Relaxed structures from a DFT study of these cases:
- a full inhibitor layer of hexanethiol (bound by HexSH + OH* → C6H13S* + H2O) on amorphous SiO2 with 4.1 OH per nm²
- an inhibitor layer of hexanethiol (bound by HexSH + OH* → C6H13S* + H2O) on amorphous SiO2 with 4.1 OH per nm²

They can include metastable forms and reference structures, such as a clean host or a free molecule. Learned potentials proposed many of the starting structures, and made any amorphous part.

A slab (H12O60Si29), relaxed in r2SCAN+rVV10 with the first 34 atoms held:
101
Lattice="12.0481 0 0 -0.1842 12.0409 0 0 0 32.5" pbc="T T F"
H 6.495 8.504 6
H 1.397 2.37 6.221
H 5.891 4.253 6.189
H 11.44 11.547 6.236
O 0.269 11.591 6.618
O 0.771 2.226 6.933
O 8.161 3.645 7.092
H 10.633 4.226 7.212
Si 6.606 3.958 7.436
Si 6.571 8.685 7.449
Si 0.771 0.764 7.654
O 7.192 10.182 7.744
H 2.94 4.14 7.884
Si 9.444 3.98 8.027
O 5.941 2.668 8.148
O 7.549 7.546 8.092
O 5.076 8.57 8.086
O 2.237 0.405 8.21
O 6.488 5.182 8.481
O 9.145 0.083 8.704
O 11.695 0.874 8.784
O 9.067 5.368 8.81
O 3.884 10.753 8.875
O 9.703 2.679 8.951
Si 7.654 6.183 8.968
Si 7.948 10.878 9.001
Si 3.326 0.06 9.347
Si 10.2 1.178 9.301
Si 4.285 9.267 9.312
O 8.806 9.659 9.647
O 2.968 8.441 9.835
O 6.863 11.426 10.101
O 5.329 9.28 10.562
O 2.308 11.819 10.685
Si 3.018 4.295 9.329
O 3.016 5.892 9.454
O 4.47 1.165 9.66
Si 5.367 2.514 9.67
O 4.387 3.748 9.988
O 1.81 3.596 10.157
O 7.322 6.418 10.537
Si 2.854 7.018 10.568
O 6.528 2.623 10.812
O 10.352 1.095 10.901
Si 9.196 9.473 11.215
O 1.409 6.78 11.271
O 11.73 3.277 11.547
O 10.681 9.996 11.503
O 4.136 7.027 11.574
Si 1.298 3.308 11.669
O 9.001 7.959 11.714
Si 7.107 11.491 11.705
O 9.042 3.183 11.771
Si 10.451 2.365 11.91
Si 4.96 8.401 11.91
O 7.968 0.862 12.033
Si 7.611 2.434 12.01
Si 7.655 7.083 11.966
Si 2.011 0.279 12.142
O 8.178 10.361 12.103
O 1.946 1.913 12.218
O 0.336 11.779 12.374
O 6.407 7.998 12.488
O 1.688 4.568 12.65
Si 1.179 6.119 12.738
O 5.864 11.326 12.727
O 3.964 9.255 12.847
Si 11.428 10.571 12.815
O 7.94 6.053 13.172
O 11.713 6.139 13.339
O 2.765 11.62 13.268
O 10.722 1.832 13.402
O 0.227 9.307 13.364
O 7.14 2.756 13.524
O 1.965 7.168 13.711
O 10.375 11.222 13.888
Si 3.37 10.273 13.956
Si 1.174 8.447 14.366
Si 5.951 11.28 14.38
Si 10.306 0.701 14.471
H 8.018 10.433 14.52
Si 8.233 6.469 14.731
O 8.746 0.919 14.81
Si 11.194 6.599 14.829
O 9.705 7.184 14.757
Si 7.391 1.848 14.877
O 2.281 9.494 14.883
O 7.131 10.264 14.86
O 4.573 10.673 14.937
O 6.227 0.731 14.953
H 7.031 8.355 15.127
O 7.111 7.417 15.363
O 0.154 7.744 15.42
O 8.335 5.122 15.639
O 11.258 0.969 15.751
O 11.107 5.305 15.821
H 11.823 4.666 15.863
H 9.241 4.932 15.93
H 7.541 3.702 16.065
O 7.34 2.753 16.186
H 11.095 0.493 16.567

A slab (C24H60O56S4Si29), relaxed in r2SCAN+rVV10 with the first 34 atoms held:
173
Lattice="12.0481 0 0 -0.1842 12.0409 0 0 0 32.5" pbc="T T F"
H 6.495 8.504 6
H 1.397 2.37 6.221
H 5.891 4.253 6.189
H 11.44 11.547 6.236
O 0.269 11.591 6.618
O 0.771 2.226 6.933
O 8.161 3.645 7.092
H 10.633 4.226 7.212
Si 6.606 3.958 7.436
Si 6.571 8.685 7.449
Si 0.771 0.764 7.654
O 7.192 10.182 7.744
H 2.94 4.14 7.884
Si 9.444 3.98 8.027
O 5.941 2.668 8.148
O 7.549 7.546 8.092
O 5.076 8.57 8.086
O 2.237 0.405 8.21
O 6.488 5.182 8.481
O 9.145 0.083 8.704
O 11.695 0.874 8.784
O 9.067 5.368 8.81
O 3.884 10.753 8.875
O 9.703 2.679 8.951
Si 7.654 6.183 8.968
Si 7.948 10.878 9.001
Si 3.326 0.06 9.347
Si 10.2 1.178 9.301
Si 4.285 9.267 9.312
O 8.806 9.659 9.647
O 2.968 8.441 9.835
O 6.863 11.426 10.101
O 5.329 9.28 10.562
O 2.308 11.819 10.685
Si 3.017 4.292 9.327
O 3.047 5.89 9.444
O 4.471 1.159 9.657
Si 5.363 2.509 9.663
O 4.377 3.734 9.994
O 1.795 3.609 10.146
O 7.304 6.46 10.519
Si 2.868 7.014 10.555
O 6.533 2.613 10.786
O 10.336 1.105 10.905
O 1.413 6.775 11.233
Si 9.195 9.477 11.217
O 11.717 3.288 11.544
O 10.67 10.028 11.504
O 4.14 7.026 11.577
Si 1.286 3.316 11.659
O 9.016 7.96 11.729
Si 7.097 11.472 11.716
O 9.014 3.169 11.794
Si 10.436 2.373 11.921
Si 4.972 8.399 11.913
Si 7.578 2.427 12.013
Si 7.673 7.08 11.956
Si 1.999 0.291 12.134
O 7.926 0.852 12.073
O 8.166 10.344 12.095
O 1.95 1.926 12.205
O 0.319 11.811 12.362
O 6.409 7.961 12.519
O 1.698 4.579 12.63
Si 1.174 6.124 12.698
O 5.86 11.252 12.74
Si 11.392 10.625 12.819
O 3.971 9.237 12.864
O 7.996 5.935 13.038
O 11.698 6.146 13.275
O 2.748 11.619 13.259
O 10.731 1.853 13.41
O 0.189 9.363 13.38
O 7.001 2.775 13.486
O 1.922 7.201 13.674
Si 3.356 10.277 13.948
O 10.349 11.28 13.893
H 5.368 6.169 14.119
Si 1.131 8.473 14.345
Si 5.959 11.245 14.395
Si 10.277 0.747 14.502
Si 8.444 5.862 14.598
O 8.744 1.136 14.837
Si 11.334 6.453 14.849
O 6.233 0.716 14.905
Si 7.315 1.921 14.864
O 8.858 4.306 14.861
O 9.758 6.783 14.929
H 7.154 9.413 14.93
O 2.261 9.496 14.873
O 4.543 10.686 14.943
O 7.19 10.378 14.97
C 5.435 6.007 15.195
H 9.722 4.174 15.293
H 5.52 4.937 15.389
O 0.108 7.765 15.401
H 3.35 6.075 15.515
H 4.217 2.059 15.593
H 4.109 7.649 15.623
S 6.987 6.784 15.809
S 11.919 4.695 15.867
C 4.23 6.598 15.906
H 0.134 10.829 16.096
S 11.503 1.041 16.197
H 9.819 10.278 16.444
H 4.068 3.579 16.462
C 4.176 2.497 16.593
S 6.957 3.035 16.621
H 2.084 2.027 16.693
C 11.619 11.392 16.843
C 2.959 1.961 17.347
C 5.479 2.198 17.32
C 10.398 10.618 17.311
H 5.66 1.124 17.375
C 4.245 6.486 17.425
H 9.449 7.92 17.491
H 3.103 0.894 17.561
H 10.145 3.397 17.632
H 9.324 4.948 17.555
C 11.48 5.059 17.624
H 2.121 6.219 17.632
H 4.501 5.46 17.721
H 2.639 7.891 17.708
H 11.675 8.924 17.662
H 0.249 11.576 17.681
H 11.497 6.139 17.782
H 5.032 7.124 17.839
H 9.744 11.279 17.887
C 10.162 4.419 18.023
C 2.904 6.876 18.035
H 0.257 4.631 18.198
C 10.838 9.425 18.161
H 5.454 2.584 18.341
H 2.52 3.775 18.412
C 9.743 8.4 18.433
H 7.964 9.618 18.421
H 9.129 1.846 18.62
C 2.669 2.711 18.642
H 0.559 2.288 18.783
H 7.308 7.182 18.778
H 10.161 7.607 19.067
C 8.499 8.961 19.115
H 11.228 9.802 19.115
H 3.538 2.669 19.31
C 1.458 2.185 19.403
H 7.884 3.824 19.46
C 9.967 4.388 19.537
H 1.583 1.109 19.575
C 2.893 6.817 19.557
C 7.568 7.856 19.599
C 9.031 2.015 19.696
H 6.952 1.413 19.786
H 0.76 6.517 19.836
H 1.253 8.207 19.847
H 9.817 5.407 19.908
H 3.167 5.805 19.88
H 3.675 7.479 19.944
H 8.085 0.083 20.017
C 8.8 3.5 19.969
H 10.884 4.017 20.009
H 6.64 8.258 20.011
H 8.804 9.588 19.963
H 9.986 1.714 20.144
C 7.91 1.139 20.236
C 1.548 7.202 20.159
H 8.047 7.256 20.377
H 1.152 3.973 20.596
C 1.267 2.894 20.737
H 8.626 3.641 21.042
H 1.574 7.185 21.25
H 7.808 1.244 21.319
H 0.386 2.532 21.27
H 2.135 2.743 21.383
